Relaxed point defects in Hf4AlC2 (Cmcm)

Each is one defect in a periodic cell, named by the atoms that it adds and removes. Nearby atoms may have rearranged, and its site needn't be the most stable one. Unless it was free, the lattice is the bulk crystal's, which may come from another functional.

P in place of one C atom (Al10C19Hf40P), relaxed in PBEsol:
70
Lattice="-8.3654 -5.5873 0 16.7309 0 0 0 0 11.7136" pbc="T T T"
Hf 0 -0.015 0.01
C -1.671 -1.513 0.702
C 1.671 -1.513 0.702
C 5.005 -1.509 0.691
C 11.726 -1.509 0.691
P 8.365 -1.419 0.73
Hf 6.585 -3.005 1.246
Hf 10.146 -3.005 1.246
Hf -3.347 -2.903 1.229
Hf 0 -2.921 1.229
Hf 3.347 -2.903 1.229
Al -1.697 -4.348 2.923
Al 1.697 -4.348 2.923
Al 8.365 -4.347 2.926
Hf 1.667 -0.912 2.925
Hf 5.041 -0.933 2.937
Hf 11.69 -0.933 2.937
Hf 15.063 -0.912 2.925
Al -4.981 -4.387 2.963
Al 4.981 -4.387 2.963
Hf 8.365 -0.87 3.134
Hf -3.346 -2.905 4.627
Hf 0 -2.926 4.613
Hf 3.346 -2.905 4.627
Hf 6.691 -2.93 4.64
Hf 10.04 -2.93 4.64
C -1.673 -1.516 5.154
C 1.673 -1.516 5.154
C 5.019 -1.518 5.166
C 8.365 -1.533 5.227
C 11.712 -1.518 5.166
Hf 0 -0.012 5.853
Hf 3.351 -0.003 5.857
Hf 6.685 -0.003 5.881
Hf 10.046 -0.003 5.881
Hf 13.379 -0.003 5.857
C -3.346 -4.07 6.552
C 0 -4.065 6.558
C 3.346 -4.07 6.552
C 6.692 -4.089 6.563
C 10.039 -4.089 6.563
Hf -1.672 -2.669 7.087
Hf 1.672 -2.669 7.087
Hf 5.026 -2.68 7.096
Hf 8.365 -2.699 7.121
Hf 11.705 -2.68 7.096
Hf -6.676 -4.706 8.776
Hf -3.352 -4.662 8.772
Hf 3.352 -4.662 8.772
Hf 6.676 -4.706 8.776
Hf 0 -4.647 8.78
Al 0 -1.233 8.773
Al 3.362 -1.236 8.772
Al 6.698 -1.205 8.778
Al 10.033 -1.205 8.778
Al 13.368 -1.236 8.772
Hf 8.365 -2.776 10.392
Hf 5.028 -2.662 10.46
Hf 11.703 -2.662 10.46
Hf -1.675 -2.644 10.468
Hf 1.675 -2.644 10.468
C 6.686 -4.096 11.003
C 10.045 -4.096 11.003
C -3.372 -4.043 10.991
C 0 -4.034 10.993
C 3.372 -4.043 10.991
Hf -1.806 -5.502 11.639
Hf 1.806 -5.502 11.639
Hf 3.336 -0.002 11.705
Hf 13.394 -0.002 11.705
